Relaxed structures: Fm-3m Cu(111) on P63/mmc Ti3SiC2(0001)

13 cells of Cu(111) on 9 of Ti3SiC2(0001), with [4-1-3] along [11-20]; the film is strained by +1.1% and +1.1% in the plane and −0.6% along its normal. The learned potential PET-MAD placed the film on the substrate, for up to three pairs of terminations. DFT then relaxed up to 6 Å on each side of the interface, with the rest of the substrate held and the rest of the film rigid, and the same atoms of each slab alone.

The strained slab of Fm-3m Cu(111) alone (Cu78), relaxed in r2SCAN+rVV10:
78
Lattice="9.1984 0 0 -4.5992 7.9661 0 0 0 24" pbc="T T F"
Cu 2.584 0.109 6.939
Cu 5.061 0.721 6.939
Cu 7.537 1.334 6.939
Cu 0.816 1.947 6.939
Cu 3.292 2.56 6.939
Cu 5.769 3.172 6.939
Cu -0.953 3.785 6.939
Cu 1.523 4.398 6.939
Cu 4 5.011 6.939
Cu -2.722 5.623 6.939
Cu -0.246 6.236 6.939
Cu 2.231 6.849 6.939
Cu 4.707 7.462 6.939
Cu 1.168 0.509 8.951
Cu 3.644 1.122 8.951
Cu 6.121 1.735 8.951
Cu -0.601 2.348 8.951
Cu 1.875 2.96 8.951
Cu 4.352 3.573 8.951
Cu -2.37 4.186 8.951
Cu 0.106 4.799 8.951
Cu 2.583 5.412 8.951
Cu 5.059 6.024 8.951
Cu -1.662 6.637 8.951
Cu 0.814 7.25 8.951
Cu 3.291 7.863 8.951
Cu 6.483 0.304 10.976
Cu -0.239 0.917 10.976
Cu 2.237 1.529 10.977
Cu 4.714 2.142 10.977
Cu 7.19 2.755 10.977
Cu 0.468 3.368 10.976
Cu 2.945 3.981 10.977
Cu 5.421 4.593 10.977
Cu -1.301 5.206 10.977
Cu 1.176 5.819 10.977
Cu 3.652 6.432 10.977
Cu -3.07 7.044 10.977
Cu -0.593 7.657 10.977
Cu 2.601 0.112 13.007
Cu 5.078 0.724 13.007
Cu 7.554 1.337 13.007
Cu 0.832 1.95 13.007
Cu 3.309 2.563 13.007
Cu 5.785 3.175 13.007
Cu -0.937 3.788 13.007
Cu 1.54 4.401 13.007
Cu 4.016 5.014 13.007
Cu -2.706 5.627 13.007
Cu -0.229 6.239 13.007
Cu 2.247 6.852 13.007
Cu 4.724 7.465 13.007
Cu 1.191 0.513 15.026
Cu 3.667 1.126 15.026
Cu 6.144 1.738 15.026
Cu -0.578 2.351 15.026
Cu 1.898 2.964 15.026
Cu 4.375 3.577 15.026
Cu -2.347 4.19 15.026
Cu 0.129 4.802 15.026
Cu 2.606 5.415 15.026
Cu 5.082 6.028 15.026
Cu -1.64 6.641 15.026
Cu 0.837 7.253 15.026
Cu 3.313 7.866 15.026
Cu 6.497 0.31 17.037
Cu -0.225 0.922 17.037
Cu 2.252 1.535 17.037
Cu 4.728 2.148 17.037
Cu 7.205 2.761 17.037
Cu 0.483 3.373 17.037
Cu 2.96 3.986 17.037
Cu 5.436 4.599 17.037
Cu -1.286 5.212 17.037
Cu 1.191 5.825 17.037
Cu 3.667 6.437 17.037
Cu -3.055 7.05 17.037
Cu -0.578 7.663 17.037

The interface (C36Cu78Si18Ti54), relaxed in r2SCAN+rVV10:
186
Lattice="9.1984 0 0 -4.5992 7.9661 0 0 0 40.96" pbc="T T F"
Ti 1.531 0.885 6.637
Ti 4.597 0.885 6.637
Ti 7.663 0.885 6.637
Ti -0.002 3.54 6.637
Ti 3.064 3.54 6.637
Ti 6.13 3.54 6.637
Ti -1.535 6.196 6.637
Ti 1.531 6.196 6.637
Ti 4.597 6.196 6.637
C -0.001 1.769 7.682
C 3.065 1.769 7.682
C 6.131 1.769 7.682
C -1.534 4.424 7.682
C 1.532 4.424 7.682
C 4.598 4.424 7.682
C -3.067 7.08 7.682
C -0.001 7.08 7.682
C 3.065 7.08 7.682
Ti 3.064 0 8.995
Ti 6.13 0 8.995
Ti 9.196 0 8.995
Ti 1.531 2.656 8.995
Ti 4.597 2.656 8.995
Ti 7.663 2.656 8.995
Ti -0.002 5.311 8.995
Ti 3.064 5.311 8.995
Ti 6.13 5.311 8.995
C 1.533 0.884 10.272
C 4.599 0.884 10.272
C 7.666 0.884 10.272
C 0 3.539 10.272
C 3.066 3.539 10.272
C 6.133 3.539 10.272
C -1.533 6.194 10.272
C 1.533 6.194 10.272
C 4.599 6.194 10.272
Ti 0 1.77 11.37
Ti 3.066 1.77 11.37
Ti 6.132 1.77 11.37
Ti -1.533 4.426 11.37
Ti 1.533 4.426 11.37
Ti 4.599 4.426 11.37
Ti -3.066 7.081 11.37
Ti 0 7.081 11.37
Ti 3.066 7.081 11.37
Si 0 0 13.394
Si 3.066 0 13.394
Si 6.132 0 13.394
Si -1.533 2.655 13.394
Si 1.533 2.655 13.394
Si 4.599 2.655 13.394
Si -3.066 5.311 13.394
Si 0 5.311 13.394
Si 3.066 5.311 13.394
Ti 0 1.77 15.418
Ti 3.066 1.77 15.418
Ti 6.132 1.77 15.418
Ti -1.533 4.426 15.418
Ti 1.533 4.426 15.418
Ti 4.599 4.426 15.418
Ti -3.066 7.081 15.418
Ti 0 7.081 15.418
Ti 3.066 7.081 15.418
C 1.533 0.885 16.527
C 4.599 0.885 16.527
C 7.665 0.885 16.527
C 0 3.54 16.527
C 3.066 3.54 16.527
C 6.132 3.54 16.527
C -1.533 6.196 16.527
C 1.533 6.196 16.527
C 4.599 6.196 16.527
Ti 0.001 0.001 17.805
Ti 6.132 0 17.794
Ti 1.541 2.655 17.797
Ti 4.597 2.655 17.795
Ti 7.663 2.657 17.793
Ti -0.005 5.306 17.799
Ti 3.061 5.32 17.801
Ti 6.126 5.314 17.809
Ti -1.534 7.96 17.805
C 0.021 1.769 19.075
C 3.077 1.771 19.091
C 6.128 1.772 19.066
C -1.542 4.416 19.091
C 1.53 4.426 19.084
C 4.588 4.448 19.077
C -3.067 7.079 19.136
C -0.015 7.061 19.078
C 3.056 7.092 19.089
Ti 1.551 0.906 20.188
Ti 4.625 0.86 20.171
Ti 7.662 0.935 20.168
Ti -0.005 3.532 20.173
Ti 6.084 3.529 20.171
Ti 3.065 3.555 20.175
Ti -1.538 6.163 20.198
Ti 1.513 6.204 20.181
Ti 4.559 6.219 20.198
Si 4.476 2.493 22.198
Si -1.603 2.845 22.194
Si 1.754 7.933 22.194
Si 0.057 0.719 22.289
Si 1.81 2.677 22.259
Si -0.088 5.029 22.267
Si 5.473 5.012 22.301
Si 2.875 5.501 22.271
Si -0.924 7.543 22.294
Cu 5.028 0.744 24.037
Cu 7.558 1.309 24.038
Cu 5.803 3.213 24.041
Cu 1.518 4.419 24.087
Cu 3.286 2.582 24.247
Cu 2.228 6.86 24.248
Cu 2.575 0.105 24.296
Cu 0.84 1.929 24.27
Cu -0.948 3.806 24.257
Cu 4.024 5.065 24.274
Cu -2.735 5.657 24.312
Cu -0.292 6.254 24.272
Cu 4.736 7.477 24.29
Cu 6.124 1.76 26.17
Cu 1.182 0.539 26.322
Cu 3.656 1.16 26.277
Cu -0.612 2.356 26.27
Cu 1.875 3.005 26.255
Cu 4.379 3.602 26.268
Cu -2.37 4.202 26.282
Cu 0.113 4.827 26.259
Cu 2.574 5.436 26.256
Cu 5.051 6.072 26.328
Cu -1.669 6.656 26.328
Cu 0.802 7.299 26.272
Cu 3.283 7.903 26.272
Cu 6.485 0.345 28.291
Cu -0.238 0.945 28.317
Cu 2.253 1.567 28.315
Cu 4.737 2.168 28.293
Cu 7.19 2.774 28.297
Cu 0.473 3.394 28.301
Cu 2.954 4.009 28.302
Cu 5.426 4.622 28.316
Cu -1.295 5.222 28.317
Cu 1.179 5.848 28.299
Cu 3.641 6.466 28.313
Cu -3.066 7.078 28.339
Cu -0.583 7.688 28.32
Cu 2.616 0.139 30.347
Cu 5.092 0.751 30.347
Cu 7.569 1.364 30.347
Cu 0.847 1.977 30.347
Cu 3.323 2.59 30.347
Cu 5.8 3.203 30.347
Cu -0.922 3.815 30.347
Cu 1.554 4.428 30.347
Cu 4.031 5.041 30.347
Cu -2.691 5.654 30.347
Cu -0.215 6.266 30.347
Cu 2.262 6.879 30.347
Cu 4.738 7.492 30.347
Cu 1.205 0.54 32.366
Cu 3.682 1.153 32.366
Cu 6.158 1.765 32.366
Cu -0.564 2.378 32.366
Cu 1.913 2.991 32.366
Cu 4.389 3.604 32.366
Cu -2.333 4.217 32.366
Cu 0.144 4.829 32.366
Cu 2.62 5.442 32.366
Cu 5.097 6.055 32.366
Cu -1.625 6.668 32.366
Cu 0.851 7.28 32.366
Cu 3.328 7.893 32.366
Cu 6.512 0.337 34.377
Cu -0.21 0.949 34.377
Cu 2.267 1.562 34.377
Cu 4.743 2.175 34.377
Cu 7.22 2.788 34.377
Cu 0.498 3.401 34.377
Cu 2.974 4.013 34.377
Cu 5.451 4.626 34.377
Cu -1.271 5.239 34.377
Cu 1.205 5.852 34.377
Cu 3.682 6.464 34.377
Cu -3.04 7.077 34.377
Cu -0.564 7.69 34.377
